Relaxed structures from a DFT study of a regular Si-O bond near the interface of amorphous HfO2 on amorphous SiO2

They can include metastable forms and reference structures, such as a clean host or a free molecule. Learned potentials proposed many of the starting structures, and made any amorphous part.

A reaction's end (HHf40O150Si35, net moment 1 μB), relaxed in r2SCAN:
226
Lattice="11 0 0 0 11 0 0 0 24.3671" pbc="T T T"
O 7.043 3.684 0.084
Si 8.008 2.369 0.185
Hf 8.064 7.344 0.171
Hf 3.341 10.761 0.195
O 1.234 3.256 0.558
O 0.833 8.73 0.571
O 7.035 1.249 0.907
Hf 4.362 7.606 0.888
O 9.33 2.794 1.067
Hf 10.614 4.605 1.15
O 6.278 8.012 1.235
O 1.676 0.262 1.255
O 9.07 8.697 1.413
Hf 10.851 10.401 1.39
O 8.748 5.797 1.464
Hf 7.297 10.08 1.478
O 4.015 0.892 1.84
O 3.476 9.279 1.85
O 9.034 0.146 1.971
Hf 2.258 2.101 2.061
O 0.661 5.87 2.288
O 4.18 3.375 2.499
O 3.473 6.709 2.46
Hf 5.681 1.956 2.654
O 0.198 1.381 2.882
O 5.873 10.794 2.906
O 7.409 2.991 2.958
O 0.233 9.126 3
Hf 9.275 1.876 3.102
O 9.846 4.108 3.222
Hf 7.921 4.96 3.201
Hf 1.66 7.628 3.207
O 7.594 9.144 3.307
O 1.546 3.457 3.408
Hf 9.373 8.262 3.429
Hf 3.758 10.456 3.471
O 5.999 5.481 3.616
Hf 4.032 5.087 3.66
O 2.587 1.014 3.908
Hf 0.407 4.989 4.332
O 8.391 6.644 4.285
O 8.23 0.581 4.368
O 10.974 7.107 4.439
O 2.776 8.773 4.434
O 5.395 1.688 4.591
O 2.219 5.974 4.579
Hf 6.712 10.094 4.835
Hf 1.17 1.979 4.99
O 10.057 2.304 5.15
O 4.726 10.175 5.181
O 3.912 3.885 5.314
O 9.353 9.076 5.326
O 7.688 4.414 5.402
O 6.18 8.161 5.388
O 4.485 6.302 5.545
O 0.362 0.141 5.662
Hf 6.576 6.216 5.704
O 1.305 3.879 5.826
O 10.211 5.295 6.036
Hf 9.285 0.291 6.059
Hf 4.163 8.371 6.091
Hf 4.512 2.191 6.295
Hf 9.93 7.311 6.275
Hf 9.11 3.598 6.534
O 2.479 1.652 6.607
Hf 2.785 5.154 6.58
O 7.376 10.599 6.689
O 8.097 6.863 7.032
O 8.467 1.788 7.14
O 0.575 8.027 7.195
O 2.895 9.764 7.22
Hf 0.948 10.053 7.191
O 4.969 0.56 7.478
O 6.034 2.844 7.499
O 3.246 6.979 7.536
O 5.944 5.696 7.826
O 5.157 8.713 7.817
O 9.901 10.267 7.753
O 3.482 3.705 7.934
O 0.045 3.003 8.01
O 1.278 5.498 8.049
Hf 6.854 0.935 8.172
O 8.831 4.273 8.411
Hf 1.869 2.237 8.491
O 0.985 0.404 8.688
Hf 7.786 6.052 8.898
Hf 4.111 10.321 8.875
Hf 1.734 7.331 8.981
Hf 5.239 3.965 9.116
Hf 4.795 7.203 9.134
Hf 10.811 4.625 9.203
O 9.743 6.529 9.185
O 3.387 1.26 9.489
O 6.149 10.379 9.545
O 8.483 1.056 9.628
O 3.231 8.623 9.578
O 0.443 8.868 9.716
Hf 10.178 10.737 9.711
O 6.739 7.495 9.864
O 6.004 2.162 10.025
O 6.968 4.569 10.11
O 3.241 6.208 10.09
O 1.398 3.505 10.276
Hf 8.007 2.836 10.553
O 0.806 6.126 10.568
O 9.011 9.246 10.592
O 9.837 3.68 10.865
O 4.022 3.77 10.892
Hf 10.34 7.601 10.909
Hf 7.068 9.303 10.94
O 10.864 0.882 11.13
Hf 4.215 1.763 11.329
O 4.022 10.609 11.301
Hf 2.509 5.052 11.489
O 4.915 8.205 11.518
Hf 0.268 2.611 11.864
O 8.835 6.643 11.891
H 4.927 7.366 12.014
O 7.214 10.809 12.17
O 2.406 1.942 12.348
O 7.891 2.337 12.414
Si 4.088 9.42 12.354
O 0.283 7.878 12.595
O 5.42 1.623 12.879
Si 6.957 1.151 13.03
O 0.981 4.379 12.989
O 3.503 5.932 13.026
O 7.153 8.204 13.002
O 2.8 8.789 13.073
Si 8.295 7.045 13.333
O 5.126 9.777 13.567
O 0.328 1.965 13.768
Si 1.862 1.511 13.854
Si 10.97 7.63 14.143
O 1.957 10.945 14.088
O 7.628 5.847 14.182
Si 6.119 8.69 14.226
O 9.601 4.189 14.279
O 9.36 7.789 14.305
Si 0.197 4.597 14.436
Si 4.278 6.036 14.431
O 5.304 7.323 14.457
Si 2.176 9.416 14.45
O 7.39 0.885 14.567
O 5.037 4.617 14.663
O 0.383 6.182 14.689
O 2.805 2.252 14.915
O 0.812 8.738 14.957
Si 8.363 4.777 15.168
O 7.045 9.372 15.356
O 3.255 9.288 15.639
O 7.201 3.817 15.798
O 0.671 3.916 15.822
O 3.427 6.289 15.802
Si 7.647 10.864 15.768
Si 5.586 3.924 16.029
O 4.934 2.469 16.34
O 9.199 10.934 16.253
Si 3.374 2.048 16.413
O 9.1 5.496 16.41
O 3.058 0.558 16.922
O 0.29 1.471 16.859
O 6.829 0.312 17.078
Si 0.868 2.989 17.125
Si 3.309 9.987 17.091
Si 4.187 6.235 17.245
O 5.051 4.847 17.273
O 2.47 2.975 17.391
O 5.321 7.374 17.442
Si 9.993 0.688 17.461
O 4.757 9.867 17.702
Si 8.935 5.756 17.988
O 2.336 9.171 18.084
O 9.126 1.84 18.235
O 7.644 6.625 18.238
Si 6.145 10.415 18.213
O 3.094 6.556 18.393
O 0.131 3.513 18.474
O 10.223 6.558 18.521
Si 6.435 7.561 18.605
O 6.989 9.083 18.582
O 10.367 10.608 18.612
O 8.686 4.372 18.775
Si 9.662 3.133 19.067
Si 2.588 7.938 19.115
O 5.935 0.31 19.519
O 1.205 7.634 19.819
Si 10.663 7.243 19.91
O 5.883 7.128 20.065
Si 9.872 10.217 20.113
O 9.836 8.606 20.225
O 3.647 8.422 20.256
O 8.397 10.796 20.416
Si 6.996 0.538 20.7
O 9.661 2.885 20.678
O 7.185 2.125 20.823
O 10.464 6.168 21.11
Si 4.727 7.562 21.114
O 10.883 10.889 21.188
Si 8.354 2.874 21.644
O 3.938 6.278 21.698
O 7.819 4.346 22.026
O 6.332 10.968 22.044
O 5.444 8.477 22.263
Si 0.426 0.327 22.64
O 0.988 1.866 22.589
O 1.039 7.495 22.636
O 5.208 4.227 22.673
Si 10.671 6.567 22.672
O 2.597 4.111 22.76
Si 3.878 5.141 22.871
O 1.732 10.277 22.939
O 8.556 2.052 23.041
Si 6.167 9.717 23.022
Si 6.69 4.637 23.168
O 9.431 7.438 23.159
Si 1.985 2.794 23.494
Si 1.607 8.676 23.547
O 6.765 6.166 23.592
O 10.793 5.311 23.695
O 3.209 8.617 23.825
O 7.543 9.337 23.786
O 10.457 0.03 23.868
O 3.127 1.784 24.05
O 3.924 5.922 24.276
O 5.296 10.237 24.303

A reaction's end (HHf40O150Si35, net moment 1 μB), relaxed in r2SCAN:
226
Lattice="11 0 0 0 11 0 0 0 24.3671" pbc="T T T"
O 7.044 3.68 0.055
Si 8.022 2.375 0.184
Hf 8.046 7.346 0.154
Hf 3.279 10.751 0.271
O 0.785 8.657 0.442
O 1.226 3.297 0.569
O 7.073 1.233 0.914
Hf 4.335 7.604 0.946
O 9.333 2.811 1.064
Hf 10.611 4.645 1.157
O 6.259 7.998 1.243
Hf 10.809 10.261 1.24
O 1.56 0.272 1.275
O 8.723 5.818 1.448
O 9.064 8.716 1.388
Hf 7.313 10.089 1.5
O 3.98 0.861 1.875
O 3.392 9.266 1.897
O 9.127 0.156 1.981
Hf 2.279 2.146 2.087
O 0.664 5.903 2.278
O 4.284 3.336 2.437
O 3.455 6.688 2.504
Hf 5.711 1.919 2.687
O 0.246 9.102 2.942
O 5.849 10.77 2.904
O 0.286 1.761 2.965
O 7.426 2.986 2.956
Hf 9.299 1.92 3.104
O 9.841 4.149 3.209
Hf 7.907 4.96 3.188
Hf 1.665 7.606 3.275
O 7.592 9.154 3.301
O 1.927 3.702 3.391
Hf 9.385 8.288 3.432
Hf 3.699 10.473 3.529
Hf 3.932 4.975 3.638
O 5.963 5.45 3.604
O 2.554 1.04 3.919
O 8.197 0.59 4.336
Hf 0.475 4.958 4.325
O 8.34 6.667 4.285
O 10.918 7.112 4.435
O 2.743 8.803 4.512
O 5.395 1.675 4.624
O 2.24 6.036 4.67
Hf 6.691 10.124 4.835
Hf 1.103 2.098 4.962
O 9.934 2.276 5.199
O 4.701 10.192 5.22
O 9.316 9.088 5.318
O 3.997 3.929 5.369
O 7.655 4.421 5.405
O 6.189 8.203 5.421
O 0.3 0.207 5.622
Hf 6.561 6.241 5.604
O 4.525 6.34 5.609
O 1.406 3.904 5.909
Hf 9.217 0.364 6.063
O 10.221 5.278 6.056
Hf 4.161 8.375 6.129
Hf 9.873 7.285 6.228
Hf 4.491 2.201 6.333
Hf 9.083 3.63 6.54
O 2.49 1.633 6.603
Hf 2.819 5.192 6.615
O 7.321 10.653 6.689
O 8.064 6.761 7.041
Hf 0.868 10.114 7.131
O 8.404 1.832 7.193
O 0.486 8.058 7.161
O 2.802 9.696 7.35
O 4.923 0.559 7.526
O 3.213 7.047 7.52
O 5.954 2.881 7.614
O 9.861 10.302 7.735
O 5.125 8.757 7.888
O 0.027 3.041 8.02
O 3.462 3.704 7.975
O 1.282 5.544 8.1
O 5.821 5.752 8.129
Hf 6.804 0.966 8.221
Hf 1.864 2.254 8.426
O 8.828 4.25 8.465
O 0.942 0.439 8.638
Hf 1.698 7.454 8.818
Hf 7.804 6.008 8.927
Hf 4.031 10.348 8.913
Hf 5.147 4.004 9.242
Hf 10.828 4.62 9.226
Hf 4.93 7.364 9.308
O 9.774 6.48 9.364
O 3.343 1.281 9.48
O 6.104 10.437 9.589
O 8.444 1.049 9.679
O 3.234 8.504 9.707
O 0.451 8.937 9.666
Hf 10.168 10.742 9.7
O 6.962 7.574 9.826
O 3.823 5.8 9.972
O 5.983 2.177 10.068
O 6.928 4.591 10.209
O 1.405 3.563 10.291
Hf 7.993 2.852 10.595
O 1.115 6.336 10.577
O 9.099 9.237 10.678
O 9.846 3.658 10.891
Hf 7.107 9.369 10.949
O 4.015 3.632 11.02
Hf 10.463 7.661 10.978
O 10.886 0.883 11.094
O 3.896 10.574 11.223
Hf 4.221 1.665 11.338
O 5.188 8.305 11.339
Hf 2.594 5.051 11.408
Hf 0.294 2.59 11.859
O 9.211 6.554 12.149
Si 4.19 9.297 12.137
O 7.296 10.817 12.243
O 2.387 1.835 12.307
O 7.846 2.365 12.466
O 0.347 8.151 12.683
H 6.424 7.583 12.777
O 5.395 1.552 12.913
O 7.264 8.066 12.862
O 0.999 4.32 12.98
O 3.417 5.866 13.039
O 2.946 8.627 12.961
Si 6.947 1.148 13.068
O 5.088 9.798 13.434
Si 8.459 7.073 13.453
O 0.33 1.814 13.739
Si 1.867 1.4 13.797
O 2.105 10.833 14.077
Si 0.05 7.7 14.189
O 9.611 4.132 14.275
O 7.716 5.919 14.308
Si 2.355 9.299 14.298
Si 0.201 4.584 14.393
Si 4.233 5.997 14.396
O 5.226 7.34 14.407
O 9.445 7.945 14.43
O 7.295 0.904 14.64
O 5.057 4.621 14.633
O 0.341 6.18 14.608
Si 5.324 8.914 14.745
O 2.782 2.197 14.85
O 1.14 8.587 15.055
Si 8.396 4.73 15.184
O 3.711 9.238 15.489
O 6.619 9.473 15.524
O 7.198 3.777 15.768
O 0.704 3.902 15.778
O 3.402 6.25 15.786
Si 7.472 10.895 15.851
Si 5.587 3.892 15.988
Si 3.343 1.981 16.336
O 4.892 2.449 16.294
O 9.04 10.863 16.3
O 9.166 5.351 16.46
O 3.052 0.429 16.733
O 0.176 1.437 16.786
Si 0.812 2.933 17.061
Si 3.404 9.917 17.055
O 6.748 0.4 17.204
O 5.069 4.819 17.241
Si 4.161 6.167 17.227
Si 9.899 0.661 17.445
O 2.412 2.818 17.359
O 5.215 7.402 17.413
O 2.389 8.953 17.817
O 4.729 9.913 17.873
Si 8.874 5.719 17.994
O 7.521 6.544 18.075
O 9.073 1.831 18.241
Si 6.158 10.425 18.33
O 0.089 3.488 18.407
O 3.069 6.405 18.393
O 10.089 6.615 18.529
Si 6.393 7.542 18.546
O 6.995 9.052 18.535
O 10.322 10.592 18.589
O 8.653 4.369 18.844
Si 2.569 7.833 19.019
Si 9.641 3.12 19.064
O 5.94 0.233 19.675
O 1.152 7.644 19.678
Si 10.618 7.26 19.902
O 5.86 7.124 20.014
Si 9.89 10.238 20.12
O 3.603 8.372 20.153
O 9.843 8.633 20.271
O 8.421 10.805 20.473
O 9.697 2.872 20.673
Si 7.035 0.558 20.803
O 7.221 2.147 20.817
O 10.451 6.173 21.089
Si 4.707 7.585 21.07
O 10.964 10.935 21.109
Si 8.393 2.891 21.648
O 3.944 6.315 21.711
O 7.853 4.362 22.015
O 5.42 8.584 22.146
O 6.391 0.065 22.178
O 1.057 7.502 22.52
Si 0.462 0.337 22.593
O 1.014 1.878 22.597
O 5.224 4.248 22.634
Si 10.678 6.582 22.654
O 2.624 4.117 22.778
Si 3.897 5.158 22.878
O 1.759 10.279 22.91
O 8.583 2.064 23.039
Si 6.127 9.746 23.045
Si 6.706 4.643 23.144
O 9.44 7.454 23.154
Si 1.986 2.815 23.527
O 6.774 6.18 23.541
Si 1.632 8.656 23.465
O 10.817 5.339 23.681
O 3.207 8.593 23.836
O 7.496 9.324 23.8
O 10.43 10.987 23.752
O 3.101 1.793 24.123
O 3.959 5.929 24.288
O 5.231 10.219 24.318

A reaction's end (HHf40O150Si35, net moment 1 μB), relaxed in r2SCAN:
226
Lattice="11 0 0 0 11 0 0 0 24.3671" pbc="T T T"
O 7.048 3.646 0.102
Hf 8.027 7.349 0.139
Si 8.043 2.346 0.19
Hf 3.253 10.733 0.293
O 0.816 8.609 0.486
O 1.171 3.276 0.556
O 7.095 1.195 0.914
Hf 4.331 7.583 0.941
O 9.352 2.794 1.077
Hf 10.608 4.661 1.13
Hf 10.8 10.211 1.225
O 1.515 0.268 1.334
O 8.714 5.748 1.35
O 6.25 8.031 1.263
O 9.052 8.68 1.422
Hf 7.326 10.077 1.514
O 3.949 0.846 1.897
O 3.387 9.26 1.906
O 9.17 0.16 2.005
Hf 2.265 2.182 2.09
O 0.554 5.994 2.298
O 4.271 3.292 2.403
O 3.413 6.704 2.496
Hf 5.706 1.893 2.658
O 7.442 2.921 2.943
O 5.839 10.761 2.893
Hf 7.846 4.914 3.049
O 0.227 9.111 2.981
O 0.339 1.823 3.088
Hf 9.322 1.905 3.125
O 1.935 3.884 3.201
O 9.83 4.156 3.216
Hf 1.665 7.652 3.271
O 7.636 9.22 3.349
O 5.915 5.424 3.465
Hf 9.384 8.28 3.495
Hf 3.688 10.476 3.539
Hf 3.831 4.936 3.562
O 2.595 1.106 3.975
O 8.27 6.638 4.096
Hf 0.386 5.042 4.304
O 8.248 0.591 4.378
O 10.912 7.115 4.525
O 2.743 8.817 4.508
O 5.437 1.671 4.612
O 2.185 6.055 4.649
Hf 6.671 10.18 4.846
Hf 1.106 1.935 5.09
O 9.983 2.305 5.22
O 4.68 10.232 5.228
O 3.93 3.912 5.31
O 7.591 4.412 5.303
Hf 6.547 6.283 5.395
O 6.153 8.247 5.356
O 9.31 9 5.422
O 4.532 6.324 5.604
O 0.321 0.141 5.744
O 1.297 3.867 5.704
O 10.156 5.27 6.025
Hf 9.229 0.338 6.129
Hf 4.157 8.396 6.161
Hf 4.484 2.204 6.298
Hf 9.873 7.264 6.398
Hf 8.976 3.64 6.489
Hf 2.791 5.204 6.573
O 2.484 1.666 6.651
O 7.329 10.636 6.706
O 7.927 6.684 6.957
O 8.39 1.829 7.177
O 0.538 8.02 7.208
O 2.852 9.801 7.283
Hf 0.891 10.034 7.296
O 4.935 0.59 7.509
O 3.147 7.055 7.456
O 5.965 2.892 7.559
O 9.848 10.321 7.809
O 3.45 3.73 7.938
O 5.11 8.731 7.92
O 0.052 3.004 7.984
O 1.261 5.487 7.987
Hf 6.803 0.965 8.232
O 5.664 5.752 8.332
O 8.799 4.267 8.401
Hf 1.858 2.261 8.529
O 0.989 0.424 8.757
Hf 7.714 6.027 8.896
Hf 1.742 7.331 8.927
Hf 4.043 10.399 8.934
O 9.73 6.571 9.04
Hf 10.79 4.625 9.147
Hf 5.161 3.922 9.187
Hf 4.854 7.404 9.401
O 3.416 1.352 9.507
O 3.166 8.648 9.632
O 0.435 8.892 9.634
O 6.102 10.456 9.573
O 8.464 1.072 9.661
O 6.932 7.617 9.803
Hf 10.146 10.777 9.774
O 3.353 6.113 9.974
O 6.004 2.174 10.053
O 6.954 4.553 10.167
O 1.382 3.53 10.269
O 0.837 6.149 10.486
Hf 8.01 2.854 10.598
O 9.052 9.283 10.671
O 9.835 3.719 10.842
Hf 10.322 7.62 10.835
O 4.008 3.761 10.941
Hf 7.048 9.374 10.978
O 10.833 0.925 11.177
H 5.596 5.931 11.332
O 5.098 8.413 11.304
O 3.913 10.684 11.306
Hf 4.194 1.753 11.409
Hf 2.502 5.082 11.465
O 8.866 6.61 11.831
Hf 0.253 2.66 11.884
Si 4.163 9.385 12.227
O 7.272 10.895 12.184
O 2.374 1.986 12.346
O 7.892 2.417 12.473
O 0.317 7.825 12.506
O 5.432 1.653 12.922
O 0.98 4.397 12.976
O 3.426 5.913 13.027
O 7.202 8.211 12.968
O 2.883 8.746 12.98
Si 6.978 1.204 13.072
Si 8.326 7.037 13.271
O 5.167 9.77 13.475
Si 1.843 1.493 13.839
O 0.316 1.965 13.778
O 1.99 10.921 13.978
O 7.651 5.846 14.125
Si 0.014 7.62 14.066
O 9.405 7.781 14.23
Si 6.132 8.678 14.163
O 9.624 4.19 14.264
Si 2.25 9.395 14.342
Si 0.215 4.609 14.436
Si 4.278 6.05 14.384
O 5.32 7.318 14.428
O 7.391 0.917 14.606
O 5.028 4.619 14.609
O 0.407 6.191 14.678
O 0.878 8.729 14.848
O 2.791 2.218 14.905
Si 8.363 4.776 15.122
O 7.043 9.373 15.311
O 3.305 9.298 15.56
O 7.198 3.81 15.733
O 0.689 3.926 15.822
O 3.438 6.295 15.77
Si 7.663 10.843 15.757
Si 5.582 3.913 15.966
O 9.227 10.917 16.21
O 4.94 2.453 16.289
Si 3.383 2.019 16.393
O 9.073 5.498 16.38
O 0.306 1.466 16.831
O 3.065 0.53 16.903
Si 3.339 9.956 17.032
O 6.89 0.267 17.103
Si 0.888 2.98 17.111
O 5.059 4.828 17.221
Si 4.183 6.207 17.215
Si 10.011 0.671 17.423
O 2.49 2.952 17.376
O 5.294 7.358 17.469
O 4.784 9.863 17.66
Si 8.913 5.732 17.959
O 2.379 9.105 18.011
O 9.152 1.814 18.224
O 7.606 6.566 18.244
Si 6.165 10.378 18.215
O 3.08 6.487 18.369
O 0.154 3.492 18.469
O 10.192 6.553 18.483
Si 6.415 7.519 18.626
O 6.98 9.036 18.615
O 10.377 10.575 18.563
O 8.699 4.34 18.741
Si 9.68 3.112 19.051
Si 2.589 7.886 19.067
O 5.953 0.276 19.521
O 1.189 7.612 19.752
Si 10.647 7.233 19.866
O 5.872 7.081 20.09
Si 9.895 10.207 20.07
O 3.627 8.364 20.234
O 9.837 8.6 20.203
O 8.435 10.805 20.411
Si 7.018 0.522 20.694
O 9.667 2.883 20.669
O 7.197 2.111 20.821
O 10.426 6.167 21.074
Si 4.711 7.539 21.123
O 10.955 10.874 21.108
Si 8.364 2.864 21.639
O 3.933 6.266 21.752
O 7.814 4.327 22.042
O 6.362 10.968 22.048
O 5.421 8.49 22.25
O 1.035 7.495 22.532
Si 0.44 0.291 22.583
O 0.993 1.833 22.595
Si 10.655 6.578 22.629
O 5.2 4.195 22.705
O 2.597 4.083 22.793
Si 3.876 5.117 22.912
O 1.746 10.252 22.946
O 8.582 2.048 23.042
Si 6.111 9.739 23.031
O 9.42 7.448 23.148
Si 6.686 4.604 23.185
Si 1.945 2.784 23.526
Si 1.631 8.624 23.483
O 6.743 6.141 23.598
O 10.813 5.341 23.666
O 10.412 10.934 23.747
O 7.48 9.347 23.822
O 3.206 8.565 23.852
O 3.052 1.782 24.171
O 3.929 5.887 24.328
O 5.194 10.277 24.265

A reaction's end (HHf40O150Si35, net moment 1 μB), relaxed in r2SCAN:
226
Lattice="11 0 0 0 11 0 0 0 24.3671" pbc="T T T"
O 7.047 3.667 0.072
Hf 8.018 7.354 0.145
Si 8.024 2.364 0.178
Hf 3.275 10.74 0.265
O 0.801 8.636 0.482
O 1.189 3.298 0.574
O 7.078 1.229 0.923
Hf 4.317 7.579 0.94
O 9.33 2.804 1.066
Hf 10.584 4.644 1.153
O 6.232 8.02 1.222
Hf 10.806 10.246 1.25
O 1.551 0.258 1.305
O 9.051 8.708 1.393
O 8.696 5.832 1.461
Hf 7.314 10.098 1.496
O 3.973 0.867 1.874
O 3.419 9.274 1.877
O 9.129 0.153 1.992
Hf 2.268 2.147 2.078
O 0.64 5.9 2.285
O 4.278 3.337 2.436
O 3.427 6.688 2.512
Hf 5.704 1.921 2.681
O 5.841 10.774 2.901
O 0.275 1.774 2.976
O 7.417 2.988 2.963
O 0.219 9.09 2.964
Hf 9.287 1.922 3.104
O 9.818 4.152 3.213
Hf 7.883 4.966 3.184
Hf 1.626 7.589 3.273
O 7.575 9.15 3.3
O 1.925 3.714 3.388
Hf 9.358 8.274 3.438
Hf 3.688 10.481 3.508
Hf 3.911 4.972 3.631
O 5.944 5.445 3.603
O 2.55 1.053 3.923
O 8.18 0.587 4.336
Hf 0.453 4.945 4.33
O 8.315 6.657 4.308
O 10.887 7.096 4.448
O 2.725 8.808 4.487
O 5.394 1.673 4.624
O 2.212 6.036 4.683
Hf 6.675 10.123 4.828
Hf 1.089 2.093 4.961
O 9.909 2.285 5.211
O 4.681 10.205 5.211
O 9.289 9.078 5.33
O 3.987 3.915 5.37
O 7.617 4.416 5.423
O 6.155 8.196 5.393
O 0.276 0.21 5.611
Hf 6.533 6.231 5.619
O 4.494 6.338 5.58
O 1.392 3.893 5.912
Hf 9.195 0.367 6.061
O 10.195 5.266 6.078
Hf 4.132 8.384 6.078
Hf 9.847 7.28 6.244
Hf 4.481 2.183 6.326
Hf 9.042 3.631 6.546
O 2.477 1.619 6.621
Hf 2.812 5.176 6.597
O 7.299 10.652 6.691
O 8.029 6.78 7.065
O 0.481 8.075 7.14
Hf 0.855 10.131 7.125
O 8.38 1.829 7.201
O 2.781 9.68 7.351
O 3.255 7.025 7.533
O 4.903 0.554 7.555
O 5.942 2.858 7.614
O 9.853 10.322 7.738
O 5.124 8.786 7.822
O 0.035 3.038 8.046
O 3.454 3.687 7.983
O 1.285 5.566 8.056
O 5.831 5.725 8.059
Hf 6.792 0.953 8.233
Hf 1.872 2.251 8.451
O 8.803 4.257 8.489
O 0.933 0.445 8.646
Hf 1.684 7.472 8.781
Hf 4.026 10.33 8.925
Hf 7.797 6.033 8.957
Hf 4.871 7.311 9.131
Hf 10.844 4.642 9.203
O 9.787 6.519 9.25
Hf 5.135 3.971 9.253
O 3.321 1.237 9.543
O 6.098 10.371 9.619
O 8.445 1.073 9.669
O 3.244 8.494 9.662
O 0.442 8.959 9.658
Hf 10.167 10.797 9.695
O 6.802 7.549 9.875
O 3.842 5.777 9.966
O 5.978 2.169 10.072
O 6.897 4.603 10.195
O 1.422 3.588 10.288
O 1.101 6.328 10.519
Hf 8.009 2.887 10.558
O 9.063 9.271 10.61
O 9.857 3.723 10.89
Hf 10.444 7.665 10.907
O 4.004 3.62 11.048
Hf 7.125 9.333 10.978
O 10.871 0.934 11.111
O 3.979 10.521 11.304
Hf 4.203 1.652 11.399
Hf 2.613 5.074 11.433
O 4.918 8.126 11.544
Hf 0.302 2.648 11.86
O 8.935 6.665 11.868
H 4.854 7.266 12.007
O 7.298 10.822 12.218
O 2.382 1.826 12.368
O 7.874 2.381 12.418
Si 4.095 9.341 12.366
O 0.292 7.957 12.632
O 5.433 1.554 12.927
O 1.091 4.39 12.967
O 3.607 5.995 12.958
O 7.207 8.19 12.978
Si 6.994 1.167 13.057
O 2.806 8.772 13.122
Si 8.351 7.027 13.303
O 5.167 9.739 13.534
O 0.319 2.034 13.779
Si 1.815 1.463 13.875
O 7.672 5.805 14.105
O 1.781 10.896 14.124
O 9.66 4.174 14.241
Si 10.989 7.617 14.17
Si 6.181 8.682 14.208
O 9.379 7.753 14.33
Si 0.26 4.569 14.407
Si 4.339 6.046 14.399
O 5.387 7.311 14.486
Si 2.161 9.4 14.489
O 7.438 0.925 14.594
O 5.052 4.601 14.611
O 0.42 6.156 14.645
O 2.81 2.154 14.923
O 0.849 8.659 15.044
Si 8.402 4.75 15.114
O 7.105 9.389 15.322
O 3.292 9.351 15.627
O 7.226 3.798 15.735
O 0.722 3.924 15.813
O 3.458 6.291 15.751
Si 7.713 10.869 15.761
Si 5.612 3.906 15.975
O 9.274 10.942 16.211
O 4.963 2.451 16.296
Si 3.405 2.026 16.419
O 9.112 5.473 16.371
O 0.351 1.48 16.846
O 3.094 0.565 17.008
O 6.925 0.277 17.102
Si 0.918 3.002 17.119
Si 3.355 9.989 17.106
O 5.078 4.835 17.214
Si 4.193 6.21 17.21
Si 10.055 0.685 17.435
O 2.522 2.997 17.373
O 5.296 7.366 17.466
O 4.822 9.861 17.663
Si 8.928 5.73 17.948
O 2.389 9.132 18.067
O 9.188 1.826 18.225
O 7.603 6.552 18.188
Si 6.204 10.377 18.212
O 3.08 6.493 18.349
O 0.176 3.517 18.469
O 10.189 6.566 18.487
Si 6.433 7.517 18.611
O 7.017 9.029 18.593
O 10.413 10.584 18.568
O 8.714 4.346 18.741
Si 9.705 3.126 19.057
Si 2.599 7.879 19.084
O 5.976 0.272 19.514
O 1.205 7.58 19.765
Si 10.655 7.229 19.879
O 5.9 7.084 20.079
Si 9.919 10.216 20.075
O 3.652 8.357 20.231
O 9.867 8.61 20.206
O 8.451 10.803 20.392
Si 7.041 0.527 20.686
O 9.69 2.893 20.671
O 7.222 2.116 20.792
O 10.419 6.167 21.084
Si 4.739 7.537 21.119
O 10.959 10.897 21.118
Si 8.376 2.871 21.63
O 3.949 6.269 21.736
O 7.816 4.334 22.01
O 6.384 10.976 22.038
O 5.44 8.5 22.236
O 1.026 7.489 22.548
Si 0.444 0.309 22.597
O 0.988 1.854 22.608
Si 10.638 6.58 22.644
O 5.202 4.201 22.679
O 2.593 4.097 22.783
Si 3.879 5.121 22.899
O 1.747 10.261 22.936
O 8.572 2.052 23.032
Si 6.129 9.746 23.019
O 9.407 7.463 23.144
Si 6.689 4.616 23.154
Si 1.949 2.804 23.534
Si 1.622 8.635 23.484
O 6.76 6.151 23.562
O 10.764 5.341 23.683
O 3.202 8.571 23.839
O 7.492 9.357 23.815
O 10.418 10.958 23.763
O 3.061 1.797 24.157
O 5.217 10.297 24.249
O 3.931 5.889 24.313
